Relaxed surfaces of Cs2Mg2Be3F12 (P213)

Miller indices refer to the conventional cell with roughly a = 10.2 Å. A slab's termination, or an adsorbate's site, needn't be the most stable one. Unless it was free, the lattice is the bulk crystal's, which may come from another functional.

A (100) slab (24 Be, 16 Cs, 96 F and 16 Mg atoms), relaxed in r2SCAN:
152
Lattice="10.0737 0 0 0 10.0737 0 0 0 36.6112" pbc="T T F"
F 8.482 0.329 7.456
Cs 0.705 1.731 8.369
F 5.337 6.66 8.366
Cs 2.311 7.273 8.595
F 8.77 7.618 8.656
Mg 7.821 9.311 8.734
F 3.168 0.081 8.77
F 2.354 4.287 8.782
F 5.977 8.969 9.158
Be 5.656 7.49 9.557
Cs 5.865 4.224 9.826
F 8.886 5.286 10.007
Be 8.607 6.778 9.959
Mg 4.171 0.779 10.147
Be 2.413 3.862 10.228
F 3.324 2.522 10.32
F 7.057 7.009 10.273
F 8.214 0.12 10.368
F 6.003 1.342 10.447
F 4.587 7.366 10.645
F 8.231 2.612 10.825
F 0.994 3.504 10.774
F 9.501 7.535 10.997
Be 7.477 1.283 11.11
F 3.129 4.912 11.117
Mg 9.344 4.078 11.644
F 1.94 7.332 11.567
F 3.553 0.009 11.732
Be 0.527 7.14 12.12
Mg 3.633 6.503 12.22
F 0.213 5.654 12.376
F 7.351 0.96 12.595
F 7.686 4.754 12.612
F 5.307 5.518 12.635
Cs 7.178 8.096 13.031
F 9.864 3.018 13.208
F 4.195 8.11 13.216
Be 3.772 9.586 13.18
F 0.249 8.026 13.341
F 5.854 3.138 13.356
Be 6.325 4.61 13.399
Cs 2.802 2.812 13.574
F 4.934 0.394 13.762
F 2.765 5.815 13.845
F 2.51 9.8 14.035
F 10.049 0.737 14.342
Mg 6.503 1.51 14.308
Be 9.631 2.197 14.513
F 8.146 2.377 14.92
F 6.465 5.114 14.859
Mg 0.846 9.15 14.922
Cs 9.37 5.625 15.154
Be 2.745 6.22 15.336
F 7.125 9.956 15.395
F 1.872 7.504 15.538
F 0.438 2.868 15.635
F 9.203 8.554 15.755
F 5.49 2.057 15.916
F 4.173 6.47 15.864
F 6.902 7.51 16.025
F 2.07 5.085 16.177
Be 7.768 8.803 16.257
Cs 4.36 9.376 16.51
F 3.116 2.588 16.592
Mg 5.89 5.869 16.634
F 1.444 9.935 16.664
Be 4.591 2.706 17.016
Mg 1.479 3.482 17.228
F 5.053 4.165 17.216
F 7.514 5.204 17.655
F 7.692 9.171 17.746
F 9.945 4.533 17.831
Cs 7.979 2.033 17.9
Be 1.247 0.363 18.104
F 0.859 1.853 18.168
F 4.795 1.869 18.332
F 5.279 6.906 18.279
F 9.215 6.889 18.443
Be 8.826 5.4 18.507
Cs 2.094 7.07 18.711
F 0.129 9.57 18.78
F 2.382 4.134 18.865
F 2.56 0.167 18.956
Mg 8.595 8.519 19.383
F 5.02 9.202 19.395
Be 5.483 7.742 19.595
F 8.63 4.898 19.947
Mg 4.184 0.832 19.978
F 6.958 7.624 20.019
Cs 5.713 4.339 20.101
F 8.004 0.048 20.434
Be 2.306 3.766 20.354
F 3.171 2.473 20.586
F 5.9 1.433 20.747
F 4.583 7.094 20.695
F 0.871 3.517 20.856
F 9.636 7.905 20.976
F 8.202 2.467 21.073
F 2.948 4.919 21.216
Be 7.329 1.183 21.275
Cs 0.704 0.588 21.457
Mg 9.228 4.113 21.69
F 1.927 7.414 21.691
F 3.609 0.077 21.752
Be 0.442 7.234 22.098
F 0.025 5.774 22.269
Mg 3.57 6.547 22.303
F 7.563 4.763 22.576
F 7.309 0.778 22.766
F 5.14 5.431 22.849
Cs 7.271 7.849 23.038
Be 3.749 9.647 23.212
F 9.824 2.989 23.27
F 4.22 8.175 23.255
F 5.879 3.073 23.395
Be 6.301 4.549 23.431
F 0.209 8.055 23.403
Cs 2.895 3.059 23.581
F 4.767 0.482 23.976
F 2.723 5.997 24.016
F 2.388 9.79 23.999
F 9.86 0.617 24.235
Mg 6.441 1.466 24.391
Be 9.547 2.103 24.491
F 6.52 5.045 24.879
F 8.134 2.296 25.044
Mg 0.73 9.115 24.967
Be 2.597 6.32 25.501
F 6.945 9.948 25.494
F 0.572 2.498 25.615
F 1.843 7.649 25.786
F 9.079 8.541 25.838
F 5.487 2.33 25.966
F 1.86 5.157 26.243
F 4.07 6.379 26.164
F 3.017 1.972 26.339
F 6.75 7.559 26.291
Be 7.661 8.899 26.384
Mg 5.902 5.816 26.464
F 1.187 0.249 26.604
Be 1.467 1.741 26.652
Cs 4.209 9.261 26.785
Be 4.418 2.453 27.054
F 4.097 3.932 27.454
F 6.906 5.118 27.842
F 7.72 9.324 27.829
Mg 2.253 4.274 27.877
Cs 7.763 2.236 28.017
F 1.304 2.581 27.955
F 4.737 1.623 28.245
Cs 9.368 6.768 28.242
F 1.592 5.366 29.155

A (100) slab (24 Be, 16 Cs, 96 F and 16 Mg atoms), relaxed in r2SCAN:
152
Lattice="10.0737 0 0 0 10.0737 0 0 0 37.3993" pbc="T T F"
F 2.277 2.738 7.748
Be 1.795 3.944 8.324
F 0.281 4.079 8.405
F 9.553 7.95 8.844
Cs 0.396 0.602 8.999
F 2.642 4.882 9.103
F 1.903 7.402 9.431
F 3.229 0.299 9.691
Mg 9.239 4.417 9.898
Be 0.439 7.46 9.892
Mg 3.357 6.424 10.219
F 10.07 6.012 10.348
F 7.498 4.894 10.356
F 7.72 0.965 10.532
F 5.032 5.455 10.506
F 4.192 8.133 10.616
Cs 7.169 8.252 10.567
Be 3.775 9.641 10.869
F 9.976 3.147 11.065
F 5.911 3.156 11.242
Be 6.173 4.661 11.224
F 0.329 8.338 11.182
F 5.053 0.313 11.477
Cs 3.041 2.712 11.504
F 2.581 5.803 11.848
Mg 6.658 1.478 12.023
F 2.689 9.676 12.013
F 0.226 0.903 12.191
Be 9.742 2.304 12.426
F 6.432 5.212 12.65
F 8.261 2.447 12.788
Mg 0.945 9.238 12.836
Cs 9.39 5.799 13.162
F 7.182 9.995 13.231
Be 2.72 6.271 13.321
F 0.52 3.025 13.513
F 1.862 7.556 13.515
F 9.282 8.672 13.633
F 5.514 2.07 13.703
F 4.194 6.526 13.685
F 6.979 7.549 13.857
Be 7.82 8.864 14.084
F 2.105 5.188 14.236
Cs 4.454 9.434 14.344
F 3.165 2.656 14.485
Mg 5.921 5.926 14.468
F 1.512 10.042 14.55
Be 4.665 2.731 14.839
F 5.144 4.191 15.034
Mg 1.531 3.543 15.168
F 7.547 5.276 15.544
F 7.734 9.22 15.584
Cs 7.998 2.083 15.723
F 9.959 4.559 15.772
Be 1.298 0.437 15.995
F 0.883 1.919 16.064
F 5.295 6.94 16.117
F 4.874 1.907 16.173
F 9.275 6.942 16.309
Be 8.853 5.46 16.417
Cs 2.151 7.153 16.644
F 0.185 9.63 16.657
F 2.608 0.24 16.829
F 2.439 4.173 16.801
Mg 8.647 8.588 17.218
F 5.057 9.231 17.248
Be 5.519 7.771 17.433
Mg 4.229 0.873 17.828
F 7.007 7.669 17.822
F 8.641 5.008 17.87
Cs 5.742 4.364 17.982
F 8.048 0.122 18.252
Be 2.356 3.784 18.287
F 3.206 2.483 18.498
F 5.94 1.466 18.636
F 4.647 7.111 18.558
F 0.904 3.571 18.764
F 9.684 8 18.841
F 8.243 2.554 18.902
Be 7.393 1.253 19.113
F 3.011 4.915 19.147
Cs 0.705 0.673 19.417
F 3.604 0.029 19.53
Mg 9.266 4.164 19.571
F 1.97 7.441 19.578
Be 0.482 7.339 19.966
F 0.02 5.88 20.151
Mg 3.61 6.523 20.181
F 7.475 0.864 20.598
F 7.645 4.797 20.57
F 5.222 5.48 20.742
Cs 7.188 7.958 20.756
Be 3.816 9.65 20.982
F 4.238 8.168 21.09
F 9.91 3.13 21.227
F 5.92 3.118 21.335
F 0.258 8.171 21.282
Be 6.334 4.6 21.404
F 4.923 0.478 21.628
Cs 2.962 2.954 21.677
F 2.697 5.891 21.816
F 2.51 9.834 21.855
Mg 6.568 1.493 22.231
F 0.107 0.846 22.366
Be 9.702 2.305 22.56
F 6.549 5.068 22.849
F 8.202 2.381 22.914
Mg 0.885 9.184 22.931
Cs 9.49 5.676 23.055
F 7.142 9.922 23.163
Be 2.783 6.247 23.315
F 1.943 7.561 23.542
F 0.478 2.967 23.697
F 9.231 8.585 23.715
F 4.245 6.439 23.766
F 5.556 2.012 23.886
F 6.899 7.554 23.884
Be 7.756 8.84 24.078
F 2.145 5.115 24.168
Cs 4.353 9.312 24.237
F 3.224 2.59 24.611
Mg 5.982 5.873 24.563
F 1.396 9.898 24.75
Be 4.706 2.733 24.974
F 5.263 4.134 25.208
Mg 1.621 3.559 25.376
F 7.725 5.435 25.387
F 7.618 9.307 25.552
Cs 8.078 2.325 25.895
F 0.016 4.723 25.922
Be 1.136 0.376 26.175
F 0.874 1.881 26.158
F 5.366 6.772 26.217
F 4.939 1.89 26.334
Be 8.812 5.469 26.53
Cs 2.132 6.859 26.832
F 9.229 6.978 26.784
F 2.683 4.072 26.867
F 10.069 9.656 26.893
F 2.462 0.143 27.043
F 5.033 9.099 27.051
Mg 8.394 8.687 27.18
Mg 4.202 0.619 27.501
Be 5.476 7.65 27.507
F 8.266 4.738 27.708
F 6.94 7.709 27.969
F 7.678 0.155 28.296
Cs 5.433 4.435 28.4
F 4.516 7.161 28.555
F 5.318 0.957 28.995
Be 6.832 1.093 29.075
F 7.314 2.299 29.651

A (111) slab (24 Be, 16 Cs, 96 F and 16 Mg atoms), relaxed in r2SCAN with the first 60 atoms held:
152
Lattice="14.2464 0 0 7.1232 12.3377 0 0 0 27.577" pbc="T T F"
Cs 10.088 1.711 11.797
Cs 3.562 2.746 11.797
Cs 7.72 7.88 11.797
F 6.072 0.115 11.897
F 11.111 5.201 11.897
F 4.186 7.022 11.897
Mg 0 0 12.074
F 6.723 2.548 12.124
F 8.679 4.548 12.124
F 5.968 5.242 12.124
F 15.617 5.367 12.477
F 11.085 8.467 12.477
F 16.036 10.842 12.477
Cs 14.246 8.225 12.772
Be 6.547 1.194 12.891
Be 9.939 5.073 12.891
Be 4.883 6.071 12.891
Cs 13.289 3.56 13.104
Cs 18.765 9.729 13.104
Cs 10.685 11.387 13.104
F 12.65 0.446 13.237
F 1.184 1.159 13.237
F 7.535 10.733 13.237
F 7.879 0.821 13.571
F 3.895 5.104 13.571
F 9.596 6.413 13.571
F 5.468 1.431 14.006
F 10.273 4.02 14.006
F 5.629 6.887 14.006
Mg 16.339 5.321 14.349
Mg 10.685 7.865 14.349
Mg 15.716 11.489 14.349
F 16.018 3.339 14.362
F 12.284 6.707 14.404
F 16.542 7.285 14.404
F 9.129 9.134 14.362
F 13.913 10.684 14.404
F 17.592 12.202 14.362
Be 11.877 0.507 14.602
Be 1.623 1.798 14.602
Be 7.869 10.033 14.602
Cs 7.123 4.113 14.667
F 14.462 5.571 15.017
F 11.84 9.365 15.017
F 16.437 9.739 15.017
F 2.984 1.231 15.054
F 11.688 1.969 15.054
F 6.697 9.138 15.054
Be 13.054 6.01 15.542
Be 16.761 8.3 15.542
Be 12.925 10.365 15.542
F 14.756 1.552 15.638
F 8.212 11.12 15.638
F 19.77 12.003 15.638
Mg 4.776 1.355 15.907
Mg 10.685 3.458 15.907
F 12.281 4.704 15.94
Mg 5.909 7.524 15.907
F 18.279 8.284 15.94
F 12.179 11.688 15.94
Cs 14.246 8.225 8.183
F 13.142 5.591 8.435
F 17.08 8.585 8.435
F 12.517 10.499 8.435
F 9.149 0.722 8.536
F 13.966 2.477 8.535
F 3.174 4.053 8.536
F 9.046 7.562 8.536
F 19.365 10.857 8.535
F 9.408 11.342 8.535
Mg 15.697 3.12 8.826
Mg 9.099 9.521 8.826
Mg 17.942 12.034 8.826
F 6.632 0.744 9.116
Be 7.921 1.398 9.071
Be 4.374 4.779 9.071
F 10.286 5.372 9.116
F 4.452 6.222 9.116
Be 9.075 6.161 9.071
F 11.796 1.258 9.159
F 2.315 1.494 9.159
F 7.259 9.586 9.159
Be 2.556 0.032 9.673
Be 12.941 2.198 9.673
F 8.066 2.737 9.719
F 5.46 3.984 9.719
F 7.843 5.617 9.719
Be 5.873 10.108 9.673
Mg 12.109 5.485 9.994
Mg 17.688 7.744 9.994
Mg 12.942 11.446 9.994
F 12.271 3.481 10.196
F 16.162 6.412 10.211
F 11.718 7.473 10.211
F 19.343 8.886 10.196
F 14.859 10.791 10.211
F 11.126 12.308 10.196
F 15.43 4.001 10.444
F 9.997 9.312 10.444
F 17.312 11.362 10.444
F 13.643 1.502 10.888
Mg 7.123 4.113 10.916
F 20.37 11.064 10.888
F 8.726 12.109 10.888
Be 15.248 5.473 10.988
F 13.76 5.841 11.019
Be 11.363 8.734 10.988
F 16.554 8.996 11.019
F 12.425 9.838 11.019
Be 16.129 10.468 10.988
F 9.085 2.306 16.117
F 4.578 3.317 16.117
F 7.707 6.715 16.117
F 17.075 5.166 16.178
F 10.183 7.305 16.178
F 15.481 12.204 16.178
F 6.627 1.692 16.548
F 9.467 4.893 16.548
F 5.275 5.752 16.548
Mg 0 0 16.723
Be 8.13 1.272 16.792
Be 4.16 4.661 16.792
Be 9.08 6.405 16.792
F 13.212 6.923 16.762
F 15.891 7.98 16.762
F 13.636 9.772 16.762
Cs 14.877 4.031 17.686
Cs 10.299 9.777 17.686
Cs 17.564 10.868 17.686
F 4.01 1.039 17.777
F 11.341 2.953 17.777
F 6.019 8.346 17.777
F 1.629 0.21 17.869
F 13.25 1.306 17.869
F 6.491 10.822 17.869
Mg 14.246 8.225 17.966
F 8.324 1.268 18.3
F 4.059 4.495 18.3
F 8.986 6.575 18.3
Be 2.643 1.184 18.351
Be 11.9 1.697 18.351
Be 6.827 9.457 18.351
Cs 7.123 4.113 18.537
F 14.653 6.595 18.995
F 12.631 8.688 18.995
F 15.455 9.393 18.995
Cs 11.709 6.039 19.126
Cs 17.409 7.121 19.126
Cs 13.621 11.516 19.126
F 11.224 0.893 19.324
F 2.285 2.171 19.324
F 7.861 9.274 19.324

A (110) slab (24 Be, 16 Cs, 96 F and 16 Mg atoms), relaxed in r2SCAN:
152
Lattice="10.0737 0 0 0 14.2464 0 0 0 30.645" pbc="T T F"
Cs 6.832 6.198 7.65
F 5.391 3.681 7.756
F 9.803 4.604 7.941
F 2.259 4.469 8.384
F 4.829 7.909 8.361
F 9.387 13.995 8.467
F 0.692 11.36 8.729
Cs 7.205 11.913 8.739
Mg 3.891 3.509 8.775
Be 0.841 4.364 8.829
Be 1.983 10.651 8.902
F 3.092 11.68 8.93
F 2.942 1.915 9.092
Cs 7.959 2.331 9.113
F 2.23 9.251 9.131
F 6.317 0.169 9.464
Mg 0.526 13.163 9.523
F 8.032 7.631 9.785
F 4.73 10.244 10.042
Mg 4.289 8.284 10.092
F 2.028 14.071 10.167
F 0.559 4.113 10.261
Be 3.902 11.487 10.305
Be 2.756 1.193 10.451
F 4.434 4.092 10.471
F 3.596 6.477 10.528
Cs 0.598 7.188 10.802
F 4.756 12.616 10.752
F 4.112 0.967 11.127
F 5.93 8.108 11.118
F 9.801 12.505 11.072
Be 7.424 7.697 11.185
F 2.721 11.205 11.336
Mg 5.854 14.244 11.29
F 1.864 2.003 11.419
Be 3.89 5.225 11.388
F 7.39 12.95 11.614
F 3.187 8.796 11.729
F 6.897 1.616 11.856
F 7.547 6.344 11.92
F 2.566 4.714 12.038
F 8.252 8.761 12.028
F 9.231 2.626 12.235
Mg 0.905 3.549 12.238
Be 8.771 12.622 12.25
F 0.935 9.715 12.439
Be 2.431 9.977 12.369
F 4.915 5.488 12.51
Cs 5.947 10.592 12.752
Be 7.827 2.403 12.851
F 0.134 5.196 13.037
F 8.739 11.269 12.988
F 7.169 3.787 13.168
F 9.256 13.74 13.175
F 5.261 13.892 13.166
Cs 2.14 13.586 13.4
Mg 6.635 5.679 13.515
Mg 9.32 9.456 13.539
Cs 4.455 2.653 13.558
F 3.047 10.327 13.739
F 10.031 7.599 13.896
F 1.507 2.873 14
F 6.025 7.475 14.142
F 7.843 1.605 14.193
Be 9.778 6.078 14.233
Cs 3.053 7.09 14.277
F 8.29 5.908 14.592
Be 5.546 13.516 14.649
F 7.728 9.195 14.834
F 7.035 13.139 14.818
F 4.664 12.264 14.974
Mg 8.67 14.243 14.972
F 0.147 10.22 15.099
F 5.611 4.961 15.157
F 0.237 1.123 15.273
Be 6.396 8.462 15.255
Be 1.359 2.222 15.39
F 5.274 9.561 15.372
F 5.184 0.464 15.546
F 0.575 5.724 15.488
Mg 3.633 10.688 15.673
F 9.701 12.667 15.671
F 2.691 1.49 15.811
F 1.999 11.792 15.827
Be 0.509 11.415 15.996
F 3.253 4.776 16.053
Cs 8.089 3.595 16.368
Be 4.741 4.607 16.412
F 0.988 3.21 16.503
F 2.806 9.08 16.452
F 6.544 7.812 16.645
F 4.994 3.086 16.749
F 8.084 0.358 16.906
Mg 4.283 1.228 17.106
Mg 1.598 5.005 17.13
Cs 9.492 8.032 17.087
Cs 7.177 11.345 17.245
F 2.133 6.898 17.477
F 0.225 11.039 17.479
F 4.219 11.191 17.47
F 5.171 5.489 17.608
F 3.702 13.662 17.657
Be 2.79 8.282 17.794
Cs 0.91 0.092 17.893
F 9.952 5.197 18.135
F 5.972 0.969 18.206
Be 7.468 0.707 18.276
Mg 5.942 7.135 18.407
F 4.194 8.059 18.41
Be 3.734 12.309 18.395
F 3.215 1.924 18.617
F 7.603 5.97 18.607
F 2.51 4.34 18.725
F 1.86 9.068 18.789
F 8.224 1.889 18.916
F 2.353 11.982 19.031
F 6.901 8.682 19.226
Be 8.927 5.46 19.257
F 7.758 13.726 19.309
Mg 0.817 10.687 19.355
F 0.893 2.576 19.527
Be 2.387 2.988 19.46
F 9.149 9.718 19.518
F 4.764 12.426 19.573
Cs 5.635 3.497 19.843
F 9.793 12.316 19.893
F 8.633 4.208 20.117
F 9.471 6.593 20.174
Be 7.793 9.492 20.194
Be 8.938 13.444 20.34
F 5.596 6.572 20.384
F 7.065 10.86 20.478
F 9.767 0.441 20.603
Mg 9.326 2.401 20.553
F 2.996 3.054 20.86
Mg 5.563 11.768 21.122
F 1.28 10.516 21.181
F 7.267 1.433 21.514
Cs 2.922 8.354 21.532
F 7.979 8.769 21.553
Be 7.019 0.034 21.743
F 8.129 13.251 21.715
Be 5.878 6.321 21.816
Mg 8.928 7.175 21.87
Cs 2.168 13.018 21.906
F 5.729 13.571 21.916
F 4.35 10.936 22.178
F 9.866 2.776 22.284
F 7.296 6.216 22.261
F 4.766 6.08 22.704
F 0.354 7.004 22.889
Cs 1.795 4.487 22.995
